Relaxed structures: P42/mnm CrO2(100) on Fdd2 Y3Ge5(001)

4 cells of CrO2(100) on 1 of Y3Ge5(001), with [001] along [100]; the film is strained by −1.4% and −1.8% in the plane and +1.8% along its normal. The learned potential PET-MAD placed the film on the substrate, for up to three pairs of terminations. DFT then relaxed up to 6 Å on each side of the interface, with the rest of the substrate held and the rest of the film rigid, and the same atoms of each slab alone.

The interface (24 Cr, 20 Ge, 48 O and 12 Y atoms), relaxed in r2SCAN+rVV10:
104
Lattice="5.7444 0 0 -2.8722 8.6555 0 0 0 40.32" pbc="T T F"
Ge 1.438 1.596 6.832
Ge 1.439 7.066 6.831
Y 4.266 1.355 7.853
Y -1.39 7.3 7.867
Y 1.438 4.33 8.069
Ge -1.435 4.328 8.731
Ge 1.263 1.289 9.26
Ge 1.608 7.368 9.261
Ge 2.96 2.829 10.314
Ge -0.089 5.826 10.314
Y -0.036 2.88 11.395
Y 2.907 5.777 11.392
Y 2.872 0.001 11.481
Ge 0 0 12.287
Ge 2.526 3.21 12.796
Ge 0.346 5.446 12.796
Ge 4.303 1.514 13.741
Ge -1.431 7.142 13.741
Y 1.367 1.396 14.891
Y 1.476 7.266 14.901
Y 4.308 4.307 14.964
Ge 1.427 4.29 15.654
Ge -1.287 7.291 16.156
Ge 4.036 1.36 16.271
Ge 0.038 2.938 17.331
Ge 2.802 5.69 17.28
Y 2.842 8.604 18.236
Ge 2.829 0.095 18.514
Y 0.008 5.819 18.52
Y 2.906 2.983 18.931
Ge 0.042 2.689 19.953
Ge 2.883 6.67 20.19
O 0.052 0.826 20.301
O 2.935 0.971 20.32
O 2.915 4.862 20.376
O 0.036 5.123 20.478
Cr 1.542 0.024 21.413
Cr 4.309 0.02 21.415
Cr -1.371 4.21 21.589
Cr 1.453 4.207 21.58
O 2.933 7.487 21.941
O 0.051 7.641 22.076
O 2.916 3.233 22.224
O 0.041 3.275 22.327
O 1.457 1.139 22.845
O 4.381 1.137 22.848
O -1.404 5.515 22.844
O 1.503 5.518 22.837
Cr 2.919 2.031 23.732
Cr 0.051 6.425 23.684
Cr 0.046 2.003 23.783
Cr 2.923 6.364 23.755
O -1.398 7.325 24.494
O 1.499 7.326 24.492
O 1.486 2.939 24.556
O 4.352 2.939 24.556
O 0.049 0.783 25.117
O 2.92 0.778 25.093
O 0.049 5.134 25.073
O 2.92 5.125 25.09
Cr -1.381 4.239 25.953
Cr 1.477 4.238 25.953
Cr -1.384 8.559 25.967
Cr 1.48 8.559 25.968
O 0.048 3.363 26.822
O 2.92 3.363 26.822
O 0.048 7.691 26.822
O 2.92 7.691 26.822
O 1.484 1.199 27.294
O 4.356 1.199 27.294
O -1.388 5.527 27.294
O 1.484 5.527 27.294
Cr 0.048 2.053 28.179
Cr 2.92 2.053 28.179
Cr 0.048 6.381 28.179
Cr 2.92 6.381 28.179
O 1.484 2.908 29.064
O 4.356 2.908 29.064
O -1.388 7.235 29.064
O 1.484 7.235 29.064
O 0.048 0.744 29.536
O 2.92 0.744 29.536
O 0.048 5.072 29.536
O 2.92 5.072 29.536
Cr -1.388 4.217 30.421
Cr 1.484 4.217 30.421
Cr -1.388 8.545 30.421
Cr 1.484 8.545 30.421
O 0.048 3.363 31.306
O 2.92 3.363 31.306
O 0.048 7.691 31.306
O 2.92 7.691 31.306
O 1.484 1.199 31.778
O 4.356 1.199 31.778
O -1.388 5.527 31.778
O 1.484 5.527 31.778
Cr 0.048 2.053 32.663
Cr 2.92 2.053 32.663
Cr 0.048 6.381 32.663
Cr 2.92 6.381 32.663
O 1.484 2.908 33.549
O 4.356 2.908 33.549
O -1.388 7.235 33.549
O 1.484 7.235 33.549

The strained slab of P42/mnm CrO2(100) alone (24 Cr and 48 O atoms), relaxed in r2SCAN+rVV10:
72
Lattice="5.7444 0 0 -2.8722 8.6555 0 0 0 26.88" pbc="T T F"
O 0.034 0.129 6.963
O 2.906 0.129 6.963
O 0.034 4.457 6.963
O 2.906 4.457 6.963
Cr 1.471 3.908 7.902
Cr 4.343 3.908 7.902
Cr -1.402 8.236 7.902
Cr 1.471 8.236 7.902
O 0.038 2.791 8.59
O 2.91 2.791 8.59
O 0.038 7.118 8.59
O 2.91 7.118 8.59
O 1.47 0.706 9.247
O 4.342 0.706 9.247
O -1.402 5.034 9.247
O 1.47 5.034 9.247
Cr 0.033 1.666 10.105
Cr 2.905 1.666 10.105
Cr 0.033 5.993 10.105
Cr 2.905 5.993 10.105
O 1.471 2.566 10.907
O 4.343 2.566 10.907
O -1.401 6.894 10.907
O 1.471 6.894 10.907
O 0.036 0.39 11.477
O 2.908 0.39 11.477
O 0.035 4.718 11.477
O 2.908 4.718 11.477
Cr 1.47 3.844 12.339
Cr 4.342 3.844 12.339
Cr -1.403 8.172 12.339
Cr 1.47 8.172 12.339
O 0.036 2.969 13.204
O 2.908 2.969 13.204
O 0.036 7.296 13.204
O 2.908 7.296 13.204
O 1.472 0.805 13.676
O 4.344 0.805 13.676
O -1.401 5.133 13.676
O 1.472 5.133 13.676
Cr 0.036 1.659 14.561
Cr 2.908 1.659 14.561
Cr 0.036 5.987 14.561
Cr 2.908 5.987 14.561
O 1.472 2.513 15.446
O 4.344 2.513 15.446
O -1.401 6.841 15.446
O 1.472 6.841 15.446
O 0.036 0.349 15.918
O 2.908 0.349 15.918
O 0.036 4.677 15.918
O 2.908 4.677 15.918
Cr 1.472 3.823 16.803
Cr 4.344 3.823 16.803
Cr -1.401 8.151 16.803
Cr 1.472 8.151 16.803
O 0.036 2.969 17.688
O 2.908 2.969 17.688
O 0.036 7.296 17.688
O 2.908 7.296 17.688
O 1.472 0.805 18.16
O 4.344 0.805 18.16
O -1.401 5.133 18.16
O 1.472 5.133 18.16
Cr 0.036 1.659 19.045
Cr 2.908 1.659 19.045
Cr 0.036 5.987 19.045
Cr 2.908 5.987 19.045
O 1.472 2.513 19.93
O 4.344 2.513 19.93
O -1.401 6.841 19.93
O 1.472 6.841 19.93
